Relaxed structures from a DFT study of Sc on Mo's site at the 1/2⟨111⟩ screw dislocation in Mo (Im-3m)

They can include metastable forms and reference structures, such as a clean host or a free molecule. Learned potentials proposed many of the starting structures, and made any amorphous part.

The defect in the dipole's cell (Mo692Sc), relaxed in PBEsol with the first 510 atoms held:
693
Lattice="26.8772 -24.396 1.3538 26.8772 24.396 -1.3538 0 0 8.1315" pbc="T T T"
Mo 27.551 21.079 -1.038
Mo 37.763 12.198 -0.619
Mo 18.612 9.994 -0.378
Mo 33.944 9.976 -0.445
Mo 33.944 14.419 -0.445
Mo 18.619 5.584 -0.28
Mo 22.465 7.778 -0.258
Mo 30.125 7.75 -0.296
Mo 26.304 9.98 -0.275
Mo 22.466 12.197 -0.3
Mo 30.128 12.197 -0.337
Mo 26.304 14.414 -0.275
Mo 22.464 16.616 -0.258
Mo 30.125 16.645 -0.294
Mo 30.104 3.303 -0.164
Mo 26.291 5.543 -0.197
Mo 26.291 18.851 -0.195
Mo 30.104 21.093 -0.162
Mo 18.591 1.157 -0.052
Mo 9.552 3.385 -0.087
Mo 22.445 3.35 -0.132
Mo 26.25 1.105 -0.048
Mo 26.25 23.29 -0.046
Mo 9.573 7.785 0.066
Mo 18.54 -3.298 0.217
Mo 14.756 -1.093 0.219
Mo 40.31 7.77 0.152
Mo 13.46 5.582 0.335
Mo 13.452 9.99 0.295
Mo 36.489 9.981 0.348
Mo 36.489 14.414 0.348
Mo 4.481 -1.073 0.375
Mo 50.574 -1.123 0.409
Mo 14.707 -5.544 0.492
Mo 8.275 1.167 0.533
Mo 17.328 7.789 0.514
Mo 32.672 7.75 0.537
Mo 32.672 12.197 0.495
Mo 32.671 16.646 0.538
Mo 4.43 3.369 0.609
Mo 21.183 9.991 0.593
Mo 28.854 9.975 0.601
Mo 25.027 12.197 0.622
Mo 21.183 14.403 0.593
Mo 28.854 14.42 0.602
Mo 10.887 -7.77 0.749
Mo 13.476 1.164 0.683
Mo 17.332 3.379 0.684
Mo 28.844 5.531 0.683
Mo 46.68 5.524 0.719
Mo 21.181 5.573 0.682
Mo 25.023 7.767 0.661
Mo 25.022 16.627 0.661
Mo 28.843 18.864 0.685
Mo 10.882 -3.336 0.824
Mo 28.804 1.088 0.845
Mo 24.998 3.333 0.777
Mo 8.274 5.585 0.841
Mo 24.997 21.062 0.779
Mo 24.946 -1.106 0.948
Mo 21.143 1.14 0.86
Mo 42.856 7.758 0.922
Mo 7.066 -5.528 0.996
Mo 17.288 -1.068 1.019
Mo 24.905 -18.852 1.096
Mo 24.905 -5.544 1.097
Mo 21.092 -3.304 1.065
Mo 12.16 3.405 1.129
Mo 12.16 7.783 1.13
Mo 39.037 9.986 1.128
Mo 32.578 -18.811 1.182
Mo 21.071 -16.646 1.194
Mo 28.732 -16.617 1.158
Mo 24.893 -14.415 1.175
Mo 21.069 -12.198 1.237
Mo 28.731 -12.198 1.2
Mo 24.893 -9.98 1.175
Mo 21.071 -7.75 1.196
Mo 28.732 -7.779 1.159
Mo 7.031 -1.067 1.238
Mo 17.253 -14.42 1.345
Mo 32.585 -14.402 1.279
Mo 17.252 -9.977 1.346
Mo 17.254 -5.528 1.26
Mo 35.217 7.758 1.334
Mo 16.033 9.992 1.327
Mo 35.216 12.198 1.302
Mo 35.217 16.638 1.335
Mo 13.438 -3.337 1.432
Mo 3.176 1.141 1.397
Mo 49.269 1.088 1.41
Mo 16.046 5.584 1.418
Mo 31.4 9.973 1.448
Mo 31.4 14.422 1.449
Mo 13.434 -12.198 1.52
Mo 13.433 -7.771 1.506
Mo 31.394 5.524 1.536
Mo 19.9 7.787 1.502
Mo 23.747 9.985 1.53
Mo 19.897 12.197 1.456
Mo 27.58 12.197 1.513
Mo 23.747 14.409 1.53
Mo 31.394 18.871 1.538
Mo 10.846 1.166 1.581
Mo 6.988 3.379 1.576
Mo 19.891 3.368 1.649
Mo 23.737 5.558 1.61
Mo 27.576 7.757 1.552
Mo 27.576 16.637 1.553
Mo 23.736 18.836 1.611
Mo 16.045 1.166 1.726
Mo 27.551 3.316 1.671
Mo 27.551 21.079 1.672
Mo 27.5 -23.273 1.845
Mo 9.613 -5.544 1.763
Mo 27.5 -1.123 1.845
Mo 23.697 1.122 1.766
Mo 23.645 -21.079 1.938
Mo 23.645 -3.317 1.94
Mo 19.838 -1.074 1.882
Mo 10.861 5.582 1.923
Mo 41.585 9.981 1.909
Mo 27.46 -18.837 2
Mo 27.46 -5.559 2.001
Mo 5.78 -3.297 2.04
Mo 9.564 -1.092 2.039
Mo 23.621 -16.638 2.058
Mo 31.297 -16.608 2.109
Mo 27.449 -14.409 2.081
Mo 23.616 -12.198 2.098
Mo 27.449 -9.986 2.081
Mo 23.62 -7.758 2.059
Mo 19.802 -5.525 2.075
Mo 15.989 -3.308 2.129
Mo 37.763 7.77 2.105
Mo 37.763 12.198 2.091
Mo 19.796 -14.423 2.162
Mo 31.3 -12.198 2.155
Mo 19.796 -9.974 2.163
Mo 1.927 -1.089 2.201
Mo 14.747 7.785 2.193
Mo 35.164 -14.403 2.285
Mo 15.981 -12.198 2.309
Mo 15.98 -7.759 2.277
Mo 51.823 1.105 2.303
Mo 5.729 1.157 2.31
Mo 14.768 3.384 2.347
Mo 18.612 9.994 2.332
Mo 33.944 9.976 2.265
Mo 33.944 14.419 2.266
Mo 47.969 3.303 2.419
Mo 18.619 5.584 2.431
Mo 30.125 7.75 2.415
Mo 26.304 9.98 2.436
Mo 22.466 12.197 2.411
Mo 30.128 12.197 2.373
Mo 26.304 14.414 2.436
Mo 30.125 16.645 2.417
Mo 12.16 -9.986 2.483
Mo 12.16 -5.555 2.483
Mo 12.159 -1.109 2.486
Mo 30.104 3.303 2.546
Mo 26.291 5.543 2.514
Mo 22.465 7.778 2.452
Mo 22.464 16.616 2.452
Mo 26.291 18.851 2.515
Mo 30.104 21.093 2.549
Mo 9.552 3.385 2.624
Mo 22.445 3.35 2.579
Mo 26.25 1.105 2.663
Mo 18.591 1.157 2.659
Mo 26.25 23.29 2.665
Mo 26.199 -21.062 2.832
Mo 8.331 -3.307 2.838
Mo 26.198 -3.333 2.834
Mo 22.392 -1.089 2.766
Mo 9.573 7.785 2.777
Mo 22.353 -18.865 2.926
Mo 30.016 -18.822 2.929
Mo 26.174 -16.628 2.949
Mo 26.174 -7.768 2.95
Mo 22.352 -5.531 2.928
Mo 18.54 -3.298 2.928
Mo 14.756 -1.093 2.93
Mo 40.31 7.77 2.862
Mo 22.342 -14.42 3.009
Mo 30.013 -14.404 3.018
Mo 26.17 -12.198 2.989
Mo 22.342 -9.975 3.01
Mo 30.013 -9.992 3.018
Mo 13.46 5.582 3.046
Mo 13.452 9.99 3.005
Mo 18.525 -16.647 3.072
Mo 33.869 -16.606 3.099
Mo 18.525 -12.198 3.116
Mo 18.525 -7.75 3.074
Mo 4.481 -1.073 3.086
Mo 50.574 -1.123 3.12
Mo 36.489 9.981 3.058
Mo 36.489 14.414 3.059
Mo 14.707 -5.544 3.203
Mo 8.275 1.167 3.243
Mo 17.328 7.789 3.224
Mo 32.672 7.75 3.247
Mo 32.672 12.197 3.205
Mo 32.671 16.646 3.249
Mo 37.745 -14.406 3.317
Mo 14.708 -9.982 3.263
Mo 4.43 3.369 3.32
Mo 21.183 9.991 3.303
Mo 28.854 9.975 3.312
Mo 25.027 12.197 3.332
Mo 21.183 14.403 3.303
Mo 28.854 14.42 3.313
Mo 13.476 1.164 3.394
Mo 17.332 3.379 3.394
Mo 28.844 5.531 3.393
Mo 46.68 5.524 3.429
Mo 21.181 5.573 3.393
Mo 25.023 7.767 3.371
Mo 25.022 16.627 3.372
Mo 28.844 18.864 3.396
Mo 10.887 -7.77 3.459
Mo 10.882 -3.336 3.535
Mo 24.998 3.333 3.488
Mo 24.997 21.062 3.489
Mo 21.143 1.14 3.571
Mo 28.804 1.088 3.556
Mo 8.274 5.585 3.552
Mo 42.856 7.758 3.633
Mo 28.753 -21.045 3.743
Mo 7.066 -5.528 3.707
Mo 17.288 -1.068 3.73
Mo 24.946 -1.106 3.658
Mo 24.905 -18.852 3.806
Mo 24.905 -5.544 3.808
Mo 21.092 -3.304 3.775
Mo 12.16 3.405 3.839
Mo 12.16 7.783 3.84
Mo 39.037 9.986 3.839
Mo 32.578 -18.811 3.893
Mo 21.071 -16.646 3.905
Mo 28.732 -16.617 3.869
Mo 24.893 -14.415 3.885
Mo 21.069 -12.198 3.948
Mo 28.731 -12.198 3.911
Mo 24.893 -9.98 3.886
Mo 21.071 -7.75 3.906
Mo 28.732 -7.779 3.869
Mo 7.031 -1.067 3.949
Mo 32.585 -14.402 3.989
Mo 17.254 -5.528 3.97
Mo 35.217 7.758 4.045
Mo 16.033 9.992 4.037
Mo 35.216 12.198 4.013
Mo 35.217 16.638 4.045
Mo 17.253 -14.42 4.055
Mo 17.253 -9.977 4.056
Mo 13.438 -3.337 4.143
Mo 3.176 1.141 4.108
Mo 49.269 1.088 4.12
Mo 16.046 5.584 4.129
Mo 13.434 -12.198 4.23
Mo 13.433 -7.771 4.217
Mo 31.394 5.524 4.246
Mo 19.9 7.787 4.213
Mo 23.747 9.985 4.24
Mo 31.4 9.973 4.158
Mo 19.897 12.197 4.166
Mo 27.58 12.197 4.223
Mo 23.747 14.409 4.24
Mo 31.4 14.422 4.159
Mo 31.394 18.871 4.248
Mo 10.846 1.166 4.292
Mo 6.988 3.379 4.286
Mo 23.737 5.558 4.321
Mo 27.576 7.757 4.262
Mo 27.576 16.637 4.264
Mo 23.736 18.836 4.321
Mo 16.045 1.166 4.437
Mo 27.551 3.316 4.381
Mo 19.891 3.368 4.359
Mo 27.551 21.079 4.383
Mo 9.613 -5.544 4.473
Mo 23.697 1.122 4.476
Mo 27.5 -23.273 4.556
Mo 23.645 -21.079 4.649
Mo 19.838 -1.074 4.593
Mo 27.5 -1.123 4.556
Mo 10.861 5.582 4.634
Mo 41.585 9.981 4.619
Mo 27.46 -18.837 4.71
Mo 27.46 -5.559 4.711
Mo 23.645 -3.317 4.651
Mo 9.564 -1.092 4.749
Mo 23.621 -16.638 4.768
Mo 31.297 -16.608 4.82
Mo 27.449 -14.409 4.792
Mo 23.616 -12.198 4.809
Mo 27.449 -9.986 4.792
Mo 23.62 -7.758 4.77
Mo 19.802 -5.525 4.785
Mo 5.78 -3.298 4.751
Mo 15.989 -3.308 4.839
Mo 37.763 7.77 4.815
Mo 37.763 12.198 4.802
Mo 19.796 -14.423 4.873
Mo 31.3 -12.198 4.865
Mo 19.796 -9.974 4.874
Mo 1.927 -1.089 4.911
Mo 14.747 7.785 4.903
Mo 35.164 -14.403 4.996
Mo 15.981 -12.198 5.019
Mo 15.98 -7.759 4.987
Mo 51.823 1.105 5.013
Mo 5.729 1.157 5.021
Mo 18.612 9.994 5.043
Mo 33.944 9.976 4.976
Mo 33.944 14.419 4.976
Mo 47.969 3.303 5.129
Mo 14.768 3.384 5.058
Mo 18.619 5.584 5.141
Mo 30.125 7.75 5.125
Mo 26.304 9.98 5.146
Mo 22.466 12.197 5.121
Mo 30.128 12.197 5.084
Mo 26.304 14.414 5.146
Mo 30.125 16.645 5.127
Mo 12.16 -9.986 5.193
Mo 12.16 -5.555 5.193
Mo 12.159 -1.109 5.196
Mo 26.291 5.543 5.224
Mo 22.465 7.778 5.163
Mo 22.464 16.616 5.163
Mo 26.291 18.851 5.226
Mo 30.104 3.303 5.257
Mo 9.552 3.385 5.334
Mo 22.445 3.35 5.289
Mo 30.104 21.093 5.259
Mo 26.25 1.105 5.373
Mo 18.591 1.157 5.369
Mo 26.25 23.29 5.375
Mo 26.199 -21.062 5.543
Mo 8.331 -3.307 5.549
Mo 26.198 -3.333 5.544
Mo 22.392 -1.089 5.476
Mo 9.573 7.785 5.487
Mo 22.353 -18.865 5.636
Mo 30.016 -18.822 5.64
Mo 22.352 -5.531 5.639
Mo 18.54 -3.298 5.638
Mo 14.756 -1.093 5.64
Mo 40.31 7.77 5.573
Mo 26.174 -16.628 5.66
Mo 22.342 -14.42 5.719
Mo 30.013 -14.404 5.729
Mo 26.17 -12.198 5.7
Mo 22.342 -9.975 5.72
Mo 30.013 -9.992 5.729
Mo 26.174 -7.768 5.661
Mo 13.452 9.99 5.716
Mo 18.525 -16.647 5.783
Mo 33.869 -16.606 5.809
Mo 18.525 -12.198 5.827
Mo 18.525 -7.75 5.785
Mo 4.481 -1.073 5.796
Mo 50.574 -1.123 5.83
Mo 13.46 5.582 5.756
Mo 36.489 9.981 5.769
Mo 36.489 14.414 5.769
Mo 14.707 -5.544 5.913
Mo 17.328 7.789 5.935
Mo 32.672 12.197 5.916
Mo 37.745 -14.406 6.027
Mo 14.708 -9.982 5.973
Mo 8.275 1.167 5.954
Mo 4.43 3.369 6.03
Mo 32.672 7.75 5.958
Mo 21.183 9.991 6.014
Mo 28.854 9.975 6.022
Mo 25.027 12.197 6.043
Mo 21.183 14.403 6.014
Mo 28.854 14.42 6.024
Mo 32.671 16.646 5.96
Mo 13.476 1.164 6.105
Mo 17.332 3.379 6.105
Mo 28.844 5.531 6.104
Mo 46.68 5.524 6.14
Mo 21.181 5.573 6.103
Mo 25.023 7.767 6.082
Mo 25.022 16.627 6.083
Mo 28.844 18.864 6.107
Mo 10.887 -7.77 6.17
Mo 10.882 -3.336 6.245
Mo 24.998 3.333 6.198
Mo 24.997 21.062 6.2
Mo 21.143 1.14 6.281
Mo 28.804 1.088 6.266
Mo 8.274 5.585 6.262
Mo 42.856 7.758 6.343
Mo 7.066 -5.528 6.417
Mo 17.288 -1.068 6.44
Mo 24.946 -1.106 6.369
Mo 28.753 -21.045 6.454
Mo 24.905 -18.852 6.517
Mo 24.905 -5.544 6.518
Mo 21.092 -3.304 6.486
Mo 39.037 9.986 6.549
Mo 32.578 -18.811 6.603
Mo 21.071 -16.646 6.615
Mo 28.732 -16.617 6.579
Mo 24.893 -14.415 6.596
Mo 28.731 -12.198 6.621
Mo 24.893 -9.98 6.596
Mo 21.071 -7.75 6.617
Mo 28.732 -7.779 6.58
Mo 12.16 3.405 6.55
Mo 12.16 7.783 6.551
Mo 32.585 -14.402 6.7
Mo 21.069 -12.198 6.658
Mo 17.254 -5.528 6.681
Mo 7.031 -1.067 6.659
Mo 16.033 9.992 6.748
Mo 35.216 12.198 6.724
Mo 17.253 -14.42 6.766
Mo 17.253 -9.977 6.767
Mo 3.176 1.141 6.819
Mo 49.269 1.088 6.83
Mo 16.046 5.584 6.839
Mo 35.217 7.758 6.756
Mo 35.217 16.638 6.756
Mo 13.434 -12.198 6.941
Mo 13.433 -7.771 6.927
Mo 13.438 -3.337 6.854
Mo 19.9 7.787 6.924
Mo 31.4 9.973 6.869
Mo 19.897 12.197 6.877
Mo 27.58 12.197 6.934
Mo 31.4 14.422 6.87
Mo 10.846 1.166 7.003
Mo 6.988 3.379 6.997
Mo 31.394 5.524 6.957
Mo 23.737 5.558 7.032
Mo 27.576 7.757 6.973
Mo 23.747 9.985 6.951
Mo 23.747 14.409 6.951
Mo 27.576 16.637 6.974
Mo 23.736 18.836 7.032
Mo 31.394 18.871 6.959
Mo 16.045 1.166 7.148
Mo 27.551 3.316 7.092
Mo 19.891 3.368 7.07
Mo 9.613 -5.544 7.184
Mo 23.697 1.122 7.187
Mo 27.5 -23.273 7.266
Mo 19.838 -1.074 7.304
Mo 27.5 -1.123 7.266
Mo 10.861 5.582 7.345
Mo 41.585 9.981 7.329
Mo 23.645 -21.079 7.359
Mo 27.46 -18.837 7.421
Mo 27.46 -5.559 7.421
Mo 23.645 -3.317 7.361
Mo 23.621 -16.638 7.479
Mo 31.297 -16.608 7.53
Mo 27.449 -14.409 7.502
Mo 23.616 -12.198 7.519
Mo 27.449 -9.986 7.502
Mo 23.62 -7.758 7.48
Mo 19.802 -5.525 7.496
Mo 5.78 -3.297 7.462
Mo 15.989 -3.308 7.55
Mo 9.564 -1.092 7.46
Mo 37.763 7.77 7.526
Mo 19.796 -14.423 7.583
Mo 31.3 -12.198 7.575
Mo 19.796 -9.974 7.584
Mo 1.927 -1.089 7.622
Mo 14.747 7.785 7.614
Mo 35.164 -14.403 7.705
Mo 15.981 -12.198 7.729
Mo 15.98 -7.759 7.698
Mo 51.823 1.105 7.724
Mo 5.729 1.157 7.732
Mo 47.969 3.303 7.84
Mo 14.768 3.384 7.769
Mo 12.16 -9.986 7.904
Mo 12.16 -5.555 7.904
Mo 12.159 -1.109 7.907
Mo 22.392 -1.089 8.187
Mo 26.199 -21.062 8.253
Mo 22.353 -18.865 8.346
Mo 22.352 -5.531 8.349
Mo 8.33 -3.307 8.26
Mo 26.198 -3.333 8.254
Mo 30.016 -18.822 8.35
Mo 26.174 -16.628 8.37
Mo 22.342 -14.42 8.429
Mo 30.013 -14.404 8.439
Mo 26.17 -12.198 8.41
Mo 22.342 -9.975 8.43
Mo 30.013 -9.992 8.439
Mo 26.174 -7.768 8.371
Mo 18.525 -16.647 8.493
Mo 33.869 -16.606 8.519
Mo 18.525 -12.198 8.537
Mo 18.525 -7.75 8.495
Mo 37.745 -14.406 8.737
Mo 14.708 -9.982 8.684
Mo 28.753 -21.045 9.164
Mo 14.742 12.196 -0.549
Mo 18.613 14.4 -0.377
Mo 44.132 5.53 -0.095
Mo 40.318 3.343 0.076
Mo 33.852 -3.382 0.218
Mo 37.676 -1.081 0.195
Mo 46.767 -3.37 0.294
Mo 42.931 -1.165 0.374
Mo 36.49 5.545 0.407
Mo 46.718 1.073 0.527
Mo 17.322 12.196 0.468
Mo 37.744 -9.991 0.604
Mo 37.724 -5.62 0.579
Mo 36.439 1.1 0.673
Mo 32.654 3.299 0.682
Mo 21.182 18.821 0.683
Mo 41.631 -7.792 0.844
Mo 42.868 3.309 0.774
Mo 28.751 -3.35 1.031
Mo 41.677 -3.384 1.014
Mo 32.601 -1.158 0.95
Mo 45.498 -5.587 1.075
Mo 39.058 1.126 1.129
Mo 39.037 5.557 1.13
Mo 32.573 -5.586 1.177
Mo 36.43 -3.385 1.245
Mo 49.323 -3.351 1.223
Mo 32.583 -9.996 1.276
Mo 45.469 -1.159 1.305
Mo 16.035 14.399 1.329
Mo 36.455 -12.2 1.448
Mo 36.449 -7.781 1.407
Mo 35.2 3.316 1.483
Mo 19.9 16.607 1.504
Mo 40.33 -9.994 1.649
Mo 41.639 1.096 1.581
Mo 45.418 3.298 1.572
Mo 40.344 -5.583 1.694
Mo 31.358 1.073 1.727
Mo 41.584 5.546 1.85
Mo 44.207 -7.794 1.87
Mo 35.141 -1.17 1.884
Mo 31.302 -3.369 1.961
Mo 44.209 -3.384 2.038
Mo 40.351 -1.175 2.042
Mo 31.295 -7.789 2.108
Mo 35.137 -5.587 2.187
Mo 48.021 -1.142 2.215
Mo 37.756 3.335 2.178
Mo 14.742 12.194 2.161
Mo 35.16 -9.999 2.283
Mo 33.944 5.527 2.35
Mo 18.615 14.398 2.333
Mo 44.168 1.069 2.377
Mo 39.037 -12.199 2.483
Mo 39.043 -7.791 2.486
Mo 39.056 -3.419 2.549
Mo 33.909 1.07 2.585
Mo 44.131 5.528 2.616
Mo 30.051 -1.14 2.749
Mo 42.935 -5.595 2.783
Mo 40.317 3.338 2.789
Mo 30.013 -5.575 2.926
Mo 33.859 -3.38 2.921
Mo 37.721 -1.163 2.906
Mo 46.771 -3.37 3.004
Mo 33.876 -12.198 3.142
Mo 33.867 -7.794 3.089
Mo 42.925 -1.161 3.09
Mo 36.49 5.546 3.118
Mo 46.716 1.073 3.238
Mo 17.321 12.197 3.179
Mo 37.742 -9.991 3.312
Mo 37.728 -5.595 3.268
Mo 36.442 1.09 3.383
Mo 32.653 3.299 3.394
Mo 21.183 18.82 3.394
Mo 42.868 3.309 3.484
Mo 41.627 -7.788 3.552
Mo 41.665 -3.385 3.715
Mo 28.75 -3.35 3.742
Mo 32.603 -1.159 3.662
Mo 45.498 -5.586 3.784
Mo 39.037 1.104 3.836
Mo 39.036 5.555 3.839
Mo 32.575 -5.585 3.889
Mo 49.323 -3.351 3.933
Mo 32.582 -9.997 3.988
Mo 36.408 -3.384 3.956
Mo 45.471 -1.159 4.013
Mo 16.037 14.397 4.038
Mo 36.446 -7.788 4.122
Mo 36.455 -12.201 4.16
Mo 35.206 3.309 4.191
Mo 19.901 16.606 4.214
Mo 41.633 1.089 4.29
Mo 45.42 3.298 4.281
Mo 40.331 -9.991 4.363
Mo 40.345 -5.595 4.405
Mo 31.358 1.074 4.437
Mo 44.206 -7.794 4.584
Mo 35.149 -1.16 4.584
Mo 41.583 5.546 4.559
Mo 31.302 -3.369 4.67
Mo 31.296 -7.788 4.817
Mo 44.214 -3.38 4.752
Mo 40.352 -1.164 4.763
Mo 35.138 -5.595 4.889
Mo 48.023 -1.141 4.926
Mo 37.757 3.338 4.887
Mo 14.741 12.196 4.873
Mo 35.161 -9.997 4.992
Mo 18.613 14.399 5.045
Mo 39.018 -3.419 5.124
Mo 44.165 1.069 5.089
Mo 33.943 5.528 5.06
Mo 39.037 -12.199 5.192
Mo 39.031 -7.791 5.187
Mo 33.906 1.069 5.298
Mo 44.13 5.527 5.327
Mo 42.936 -5.587 5.485
Mo 30.053 -1.141 5.46
Mo 40.318 3.335 5.498
Mo 30.014 -5.575 5.638
Mo 33.864 -3.383 5.635
Mo 37.722 -1.174 5.628
Mo 46.771 -3.37 5.713
Mo 33.866 -7.793 5.803
Mo 42.933 -1.171 5.79
Mo 36.489 5.546 5.827
Mo 33.875 -12.199 5.853
Mo 46.716 1.073 5.947
Mo 17.323 12.194 5.89
Mo 37.744 -9.994 6.025
Mo 37.73 -5.583 5.979
Mo 36.436 1.097 6.093
Mo 32.655 3.298 6.103
Mo 21.182 18.821 6.105
Mo 42.873 3.315 6.192
Mo 41.625 -7.782 6.266
Mo 41.642 -3.386 6.426
Mo 32.605 -1.158 6.369
Mo 45.5 -5.587 6.497
Mo 28.75 -3.35 6.452
Mo 39.017 1.126 6.544
Mo 39.036 5.557 6.548
Mo 32.575 -5.586 6.598
Mo 49.322 -3.351 6.644
Mo 32.584 -9.996 6.698
Mo 36.396 -3.383 6.658
Mo 45.473 -1.158 6.724
Mo 16.033 14.403 6.749
Mo 36.443 -7.791 6.83
Mo 36.455 -12.199 6.87
Mo 35.205 3.309 6.901
Mo 19.902 16.606 6.925
Mo 41.635 1.099 7.001
Mo 45.42 3.298 6.993
Mo 40.33 -9.991 7.071
Mo 40.349 -5.62 7.094
Mo 31.356 1.074 7.147
Mo 44.207 -7.792 7.291
Mo 35.144 -1.164 7.3
Mo 41.583 5.545 7.27
Mo 31.306 -3.369 7.38
Mo 31.295 -7.789 7.528
Mo 44.221 -3.382 7.456
Mo 40.397 -1.082 7.476
Mo 35.142 -5.588 7.604
Mo 48.022 -1.141 7.637
Mo 37.756 3.343 7.6
Mo 35.163 -9.993 7.703
Mo 44.169 1.067 7.798
Mo 33.941 5.53 7.771
Mo 39.037 -12.2 7.903
Mo 39.037 -7.793 7.902
Sc 39.036 -3.365 7.902
Mo 33.905 1.068 8.008
Mo 42.93 -5.588 8.2
Mo 30.053 -1.141 8.17
Mo 30.014 -5.574 8.348
Mo 33.867 -7.791 8.514
Mo 33.874 -12.201 8.563
